Relaxed structures from a DFT study of gaseous Sn(hmds); name: (bis(trimethylsilyl)amido)tin

They can include metastable forms and fragments. An ion may have rearranged or come apart. Learned potentials proposed many of the starting structures.

The neutral form of Sn(hmds) (6 C, 18 H, 1 N, 2 Si and 1 Sn atoms, doublet), relaxed in ωB97X-D3(BJ):
28
pbc="F F F"
Sn 2.854 -0.571 0.884
C 0.189 -1.857 2.639
Si -0.348 -1.11 1.005
C -1.827 -0.018 1.377
C -0.874 -2.511 -0.121
N 0.943 -0.19 0.291
Si 0.676 1.044 -0.904
C 0.167 2.656 -0.098
C 2.236 1.363 -1.895
C -0.639 0.518 -2.134
H 0.968 -2.625 2.52
H -0.683 -2.333 3.118
H 0.572 -1.091 3.334
H -2.627 -0.626 1.832
H -1.558 0.772 2.096
H -2.246 0.465 0.483
H -0.018 -3.172 -0.336
H -1.66 -3.12 0.353
H -1.264 -2.141 -1.081
H 0.042 3.449 -0.853
H 0.938 2.988 0.616
H -0.781 2.558 0.451
H 2.001 2.06 -2.717
H 2.629 0.438 -2.348
H 3.038 1.812 -1.291
H -0.328 -0.391 -2.673
H -0.784 1.316 -2.88
H -1.615 0.318 -1.668

The cation of Sn(hmds) (6 C, 18 H, 1 N, 2 Si and 1 Sn atoms, charge +1, singlet), relaxed in ωB97X-D3(BJ):
28
pbc="F F F"
Sn 0.896 -2.376 0.952
C -0.024 -0.542 3.105
Si -0.306 0.448 1.521
C -2.111 0.816 1.309
C 0.733 1.985 1.531
N 0.25 -0.666 0.267
Si 0.333 -0.52 -1.493
C 1.044 -2.192 -2.011
C 1.49 0.846 -1.976
C -1.365 -0.295 -2.205
H -0.337 0.055 3.976
H 1.04 -0.785 3.296
H -0.628 -1.468 3.166
H -2.714 -0.104 1.255
H -2.296 1.398 0.393
H -2.479 1.414 2.158
H 0.461 2.621 2.388
H 1.807 1.755 1.605
H 0.574 2.58 0.618
H 0.392 -3.051 -1.76
H 1.145 -2.226 -3.108
H 2.065 -2.381 -1.627
H 1.091 1.83 -1.686
H 2.481 0.729 -1.51
H 1.628 0.857 -3.069
H -1.322 -0.326 -3.306
H -1.791 0.679 -1.921
H -2.058 -1.082 -1.87

The anion of Sn(hmds) (6 C, 18 H, 1 N, 2 Si and 1 Sn atoms, charge -1, triplet), relaxed in ωB97X-D3(BJ):
28
pbc="F F F"
Sn 2.853 -0.361 1.28
C -2.12 -0.491 0.639
Si -0.35 -0.983 1.11
C -0.129 -2.739 0.458
C -0.359 -1.073 2.99
N 0.832 0.083 0.519
Si 0.686 1.037 -0.874
C 2.261 1.969 -1.305
C 0.245 0.019 -2.408
C -0.642 2.379 -0.723
H -2.396 0.482 1.079
H -2.821 -1.249 1.028
H -2.266 -0.426 -0.45
H -0.88 -3.43 0.878
H -0.218 -2.754 -0.641
H 0.876 -3.111 0.717
H -0.533 -0.072 3.419
H -1.157 -1.75 3.345
H 0.608 -1.435 3.371
H 2.078 2.613 -2.184
H 3.09 1.283 -1.535
H 2.588 2.605 -0.466
H 0.175 0.653 -3.309
H -0.717 -0.506 -2.285
H 1.023 -0.744 -2.581
H -1.655 1.962 -0.63
H -0.624 3.037 -1.61
H -0.448 3.001 0.167
